Relaxed structures: Ag(111) on TaN(10−10) (tungsten carbide structure)

The metal film is strained to fit the substrate, and the learned potential PET-MAD placed it. DFT then relaxed the substrate's upper half and the film's two nearest planes, with the rest of the film rigid.

The substrate's slab alone (40 N and 40 Ta atoms), relaxed in r2SCAN+rVV10:
80
Lattice="-5.8596 5.76 0 -8.7895 -5.76 0 0 0 29.0835" pbc="T T F"
N -8.815 -2.898 5.5
N -5.885 -2.898 5.5
N -11.744 -0.018 5.5
N -8.814 -0.018 5.5
N -5.885 -0.018 5.5
N -2.955 -0.018 5.5
N -8.815 2.862 5.5
N -5.885 2.862 5.5
N -2.955 2.862 5.5
N -5.885 5.742 5.5
Ta -7.348 -4.337 5.959
Ta -10.278 -1.457 5.959
Ta -7.348 -1.457 5.959
Ta -4.418 -1.457 5.959
Ta -10.278 1.423 5.959
Ta -7.348 1.423 5.959
Ta -4.418 1.423 5.959
Ta -1.488 1.423 5.959
Ta -7.348 4.303 5.959
Ta -4.418 4.303 5.959
Ta -8.789 -2.881 8.303
Ta -5.859 -2.881 8.303
Ta -11.719 -0.001 8.303
Ta -8.789 -0.001 8.303
Ta -5.859 -0.001 8.303
Ta -2.93 -0.001 8.303
Ta -8.789 2.879 8.303
Ta -5.859 2.879 8.303
Ta -2.93 2.879 8.303
Ta -5.859 5.759 8.303
N -7.324 -4.32 9.175
N -10.254 -1.44 9.175
N -7.324 -1.44 9.175
N -4.395 -1.44 9.175
N -10.254 1.44 9.175
N -7.324 1.44 9.175
N -4.395 1.44 9.175
N -1.465 1.44 9.175
N -7.324 4.32 9.175
N -4.395 4.32 9.175
Ta -10.254 -2.88 10.866
Ta -7.324 -2.88 10.866
Ta -4.395 -2.88 10.866
Ta -13.184 0 10.866
Ta -10.254 0 10.866
Ta -7.325 0 10.866
Ta -4.395 0 10.866
Ta -1.465 0 10.866
Ta -7.324 2.88 10.866
Ta -4.395 2.88 10.866
N -8.789 -4.32 11.704
N -11.719 -1.44 11.704
N -8.789 -1.44 11.704
N -5.859 -1.44 11.704
N -2.929 -1.44 11.704
N -11.719 1.44 11.704
N -8.789 1.44 11.704
N -5.859 1.44 11.704
N -2.929 1.44 11.704
N -5.859 4.32 11.704
Ta -8.789 -2.881 13.458
Ta -5.859 -2.881 13.458
Ta -11.719 -0.001 13.458
Ta -8.789 -0.001 13.458
Ta -5.859 -0.001 13.458
Ta -2.929 -0.001 13.458
Ta -8.789 2.879 13.458
Ta -5.859 2.879 13.458
Ta -2.93 2.879 13.458
Ta -5.859 5.759 13.458
N -7.324 -4.321 14.061
N -10.254 -1.441 14.061
N -7.324 -1.44 14.061
N -4.395 -1.441 14.061
N -10.254 1.439 14.061
N -7.324 1.439 14.061
N -4.395 1.439 14.061
N -1.465 1.439 14.061
N -7.324 4.319 14.061
N -4.395 4.319 14.061

The strained film alone (48 Ag atoms), relaxed in r2SCAN+rVV10:
48
Lattice="-5.8596 5.76 0 -8.7895 -5.76 0 0 0 29.0835" pbc="T T F"
Ag -7.958 -4.51 16.355
Ag -9.911 -2.59 16.355
Ag -7.225 -1.63 16.355
Ag -11.864 -0.67 16.355
Ag -4.54 -0.67 16.355
Ag -9.178 0.29 16.355
Ag -1.854 0.29 16.355
Ag -6.493 1.25 16.355
Ag -11.132 2.21 16.355
Ag -3.807 2.21 16.355
Ag -8.446 3.17 16.355
Ag -5.76 4.13 16.355
Ag -9.617 -4.213 18.714
Ag -6.931 -3.253 18.714
Ag -11.57 -2.293 18.714
Ag -4.246 -2.293 18.714
Ag -8.885 -1.333 18.714
Ag -13.523 -0.373 18.714
Ag -6.199 -0.373 18.714
Ag -10.838 0.587 18.714
Ag -3.513 0.587 18.714
Ag -8.152 1.547 18.714
Ag -5.466 2.507 18.714
Ag -7.42 4.427 18.714
Ag -8.596 -2.947 21.052
Ag -5.911 -1.987 21.052
Ag -10.55 -1.027 21.052
Ag -3.225 -1.027 21.052
Ag -7.864 -0.067 21.052
Ag -0.539 -0.067 21.052
Ag -12.503 0.893 21.052
Ag -5.178 0.893 21.052
Ag -9.817 1.853 21.052
Ag -2.493 1.853 21.052
Ag -7.131 2.813 21.052
Ag -4.446 3.773 21.052
Ag -8.189 -4.547 23.404
Ag -5.504 -3.587 23.404
Ag -10.143 -2.627 23.404
Ag -7.457 -1.667 23.404
Ag -12.096 -0.707 23.404
Ag -4.771 -0.707 23.404
Ag -9.41 0.253 23.404
Ag -2.086 0.253 23.404
Ag -6.724 1.213 23.404
Ag -4.039 2.173 23.404
Ag -8.678 3.133 23.404
Ag -5.992 4.093 23.404
